Relaxed surfaces of RbCs2Bi2Ta3O12 (C2/m)

Miller indices refer to the conventional cell with roughly a = 12.9 Å, b = 7.5 Å, c = 9.8 Å, beta = 124.1°. A slab's termination, or an adsorbate's site, needn't be the most stable one. Unless it was free, the lattice is the bulk crystal's, which may come from another functional.

A (001) slab (8 Bi, 8 Cs, 48 O, 4 Rb and 12 Ta atoms), relaxed in r2SCAN+rVV10 with the first 22 atoms held:
80
Lattice="7.4936 0 0 -0.0635 12.9424 0 0 0 32.2596" pbc="T T F"
Cs 4.196 1.893 13.853
Cs 0.418 8.364 13.853
O 0.629 1.475 14.16
O 2.759 5.185 14.16
O 5.919 5.206 14.159
O 4.344 7.946 14.16
O 2.141 11.677 14.159
O 6.474 11.656 14.16
Bi 4.336 6.115 15.093
Bi 0.558 12.586 15.093
Rb 1.192 3.618 16.13
Rb 4.907 10.089 16.13
Bi 5.541 1.121 17.166
Bi 1.763 7.592 17.166
O 3.958 2.03 18.101
O 7.118 2.051 18.1
O 1.755 5.761 18.1
O 0.18 8.501 18.101
O 3.34 8.522 18.1
O 5.47 12.232 18.1
Cs 5.681 5.343 18.406
Cs 1.903 11.814 18.406
Bi 0.58 4.016 9.184
Bi 4.292 10.392 9.181
Rb 0.55 12.594 9.342
O 0.588 2.209 10.165
O 2.125 4.879 10.196
O 6.528 4.869 10.198
O 4.302 8.635 10.196
O 2.752 11.31 10.168
O 5.831 11.315 10.169
Cs 0.594 8.083 10.337
Cs 4.371 2.007 10.355
O 1.965 0.449 11.866
O 6.712 0.449 11.866
O 4.319 4.524 11.943
O 5.715 6.941 11.949
O 0.539 11.015 11.879
O 2.895 6.944 11.963
Ta 0.579 1.843 12.173
Ta 2.44 5.061 12.158
Ta 6.195 5.056 12.164
Ta 4.297 8.275 12.154
Ta 2.432 11.504 12.18
Ta 6.137 11.514 12.173
O 6.655 3.145 12.407
O 1.979 3.162 12.417
O 0.572 5.583 12.422
O 2.893 9.637 12.414
O 5.678 9.652 12.429
O 4.286 12.085 12.407
O 0.421 4.055 19.831
O 3.206 4.07 19.845
O 5.526 8.124 19.838
O 4.12 10.545 19.843
O 1.812 1.621 19.852
O 6.937 10.561 19.853
Ta 3.667 2.202 20.079
Ta 7.455 2.193 20.087
Ta 1.802 5.432 20.106
Ta 3.659 8.645 20.102
Ta 7.397 8.65 20.095
Ta 5.52 11.864 20.087
O 0.384 6.765 20.311
O 3.203 6.763 20.296
O 1.779 9.183 20.317
O 4.197 0.316 20.393
O 6.944 0.315 20.394
O 5.559 2.691 20.38
Cs 5.505 5.623 21.923
Cs 1.728 11.7 21.905
O 0.267 2.392 22.091
O 3.346 2.397 22.092
O 1.797 5.071 22.063
O 3.974 8.828 22.063
O 7.064 8.837 22.062
O 5.511 11.498 22.095
Rb 5.548 1.113 22.917
Bi 1.806 3.314 23.078
Bi 5.519 9.691 23.076

A (10-1) slab (6 Bi, 6 Cs, 36 O, 3 Rb and 9 Ta atoms), relaxed in r2SCAN+rVV10 with the first 36 atoms held:
60
Lattice="7.4617 0 0 0 10.7629 0 0 0 32.8912" pbc="T T F"
O 1.399 9.019 12.848
O 6.063 9.019 12.848
O 0 0.699 12.893
Cs 3.731 0.369 12.984
O 1.592 6.231 13.1
O 5.87 6.231 13.1
Bi 0 2.621 13.608
Rb 3.731 4.388 14.003
Ta 0 9.769 14.003
Bi 0 6.154 14.398
O 1.592 2.544 14.906
O 5.87 2.544 14.906
Cs 3.731 8.406 15.021
O 0 8.076 15.113
O 1.399 10.519 15.158
O 6.063 10.519 15.158
O 3.731 1.014 15.86
Ta 1.865 1.2 16.4
Ta 5.596 1.2 16.4
O 0 1.386 16.94
O 2.332 2.643 17.642
O 5.129 2.643 17.642
O 3.731 5.087 17.687
Cs 0 4.757 17.778
O 2.139 10.619 17.894
O 5.323 10.619 17.894
Bi 3.731 7.009 18.402
Ta 3.731 3.394 18.797
Rb 0 8.775 18.797
Bi 3.731 10.541 19.192
O 2.139 6.931 19.7
O 5.323 6.931 19.7
Cs 0 2.03 19.815
O 3.731 1.7 19.907
O 2.332 4.144 19.952
O 5.129 4.144 19.952
Bi 3.731 7.556 9.141
Cs 0 4.784 10.02
O 2.358 6.246 10.209
O 5.104 6.246 10.209
O 2.337 8.864 10.177
O 5.125 8.864 10.177
Rb 0 10.24 10.348
O 0 7.419 11.123
Ta 1.899 7.57 11.595
Ta 5.563 7.57 11.595
O 3.731 7.63 12.278
O 0 5.508 20.669
Ta 1.891 5.577 21.158
Ta 5.571 5.577 21.158
O 3.731 5.766 21.715
O 1.518 7.253 22.354
O 5.943 7.253 22.354
O 1.517 4.46 22.744
O 5.944 4.46 22.744
Ta 0 7.494 23.415
Bi 0 4.105 24.051
O 0 9.07 24.206
Cs 3.731 6.975 24.3
O 0 6.096 24.737

A (31-2) slab (12 Bi, 12 Cs, 72 O, 6 Rb and 18 Ta atoms), relaxed in r2SCAN+rVV10 with the first 46 atoms held:
120
Lattice="12.9425 0 0 5.682 16.6706 0 0 0 27.2318" pbc="T T F"
Ta 4.61 7.019 11.831
O 13.781 7.233 11.759
Ta 7.451 15.354 11.831
O 16.622 15.568 11.759
O 8.382 6.805 11.904
O 11.223 15.14 11.904
Cs 11.166 5.361 12.208
Cs 14.007 13.697 12.208
O 4.276 5.123 12.47
O 7.117 13.459 12.47
O 4.857 1.066 12.716
Bi 2.445 4.229 12.738
O 7.698 9.401 12.716
Bi 5.286 12.564 12.738
O 3.257 7.661 13.097
O 6.098 15.996 13.097
O 5.96 7.225 13.225
O 8.801 15.56 13.225
O 11.304 1.243 13.275
O 14.145 9.578 13.275
Rb 6.416 3.421 13.616
Ta 7.837 7.589 13.616
Ta 14.308 7.589 13.616
Rb 9.257 11.757 13.616
Ta 10.678 15.924 13.616
Ta 17.149 15.924 13.616
O 14.471 5.6 13.957
O 9.713 7.953 14.007
O 17.312 13.935 13.957
O 12.554 16.288 14.007
O 12.416 7.517 14.135
O 15.257 15.853 14.135
Bi 10.388 2.614 14.494
O 7.975 5.777 14.516
Bi 13.229 10.949 14.494
O 10.816 14.112 14.516
O 8.556 1.72 14.762
O 11.397 10.055 14.762
Cs 1.666 1.481 15.024
Cs 4.507 9.817 15.024
O 4.45 0.038 15.328
O 7.291 8.374 15.328
Ta 11.063 8.159 15.4
Ta 13.904 16.495 15.4
O 14.835 7.945 15.473
O 17.676 16.28 15.473
O 13.463 14.111 7.305
Bi 11.647 13.089 7.706
Cs 7.467 15.018 7.892
O 10.498 14.736 8.027
O 4.811 14.1 8.333
Cs 4.928 5.04 8.522
Bi 10.704 4.995 8.728
O 7.738 5.447 8.725
Ta 14.361 14.887 8.803
O 14.205 7.904 9.008
O 15.875 15.982 9.046
O 12.646 5.61 9.468
O 7.676 8.568 9.565
O 4.875 0.185 9.745
O 15.181 13.545 9.719
O 9.922 6.635 9.815
O 11.613 13.142 9.791
O 12.994 15.502 9.834
Ta 7.946 6.722 10.006
Ta 17.188 14.554 9.96
O 10.48 3.565 10.11
Ta 14.235 6.481 10.103
Ta 10.745 14.969 10.08
O 3.273 6.71 10.417
Rb 15.466 9.886 10.405
O 8.935 14.66 10.534
O 6.019 15.225 10.459
O 6.071 6.463 10.636
Rb 12.42 1.614 10.657
Bi 3.928 1.564 10.945
O 1.694 4.53 10.881
Bi 6.748 9.886 10.913
O 4.424 12.862 10.921
O 2.168 0.509 11.156
O 4.967 8.948 11.268
Cs 11.068 8.854 11.335
Cs 8.651 0.989 11.442
Cs 4.181 5.854 15.79
Cs 7.446 14.659 15.897
O 13.548 14.566 15.964
O 10.664 6.334 16.075
Bi 8.904 5.279 16.287
O 14.09 10.651 16.311
Bi 11.767 13.628 16.318
O 11.139 2.312 16.351
O 6.761 0.379 16.596
Rb 13.355 5.229 16.575
O 9.579 8.853 16.698
O 9.559 0.133 16.815
O 12.495 8.288 16.773
Rb 15.991 13.627 16.827
Ta 11.54 0.362 17.128
O 2.352 3.278 17.121
Ta 4.886 0.121 17.226
Ta 7.77 8.544 17.152
Ta 14.269 8.96 17.272
O 2.91 0.208 17.417
O 5.521 8.011 17.397
O 6.902 10.372 17.441
O 7.957 6.658 17.487
O 16.276 9.968 17.513
O 10.838 14.946 17.666
O 13.129 1.232 17.763
O 2.639 7.531 18.186
O 17.252 15.61 18.224
Ta 4.153 8.627 18.428
O 5.094 1.396 18.507
Bi 2.128 1.848 18.503
Cs 7.904 1.803 18.709
O 13.704 9.413 18.899
O 8.016 8.778 19.205
Cs 11.047 8.496 19.34
Bi 6.868 10.425 19.526
O 5.051 9.402 19.927
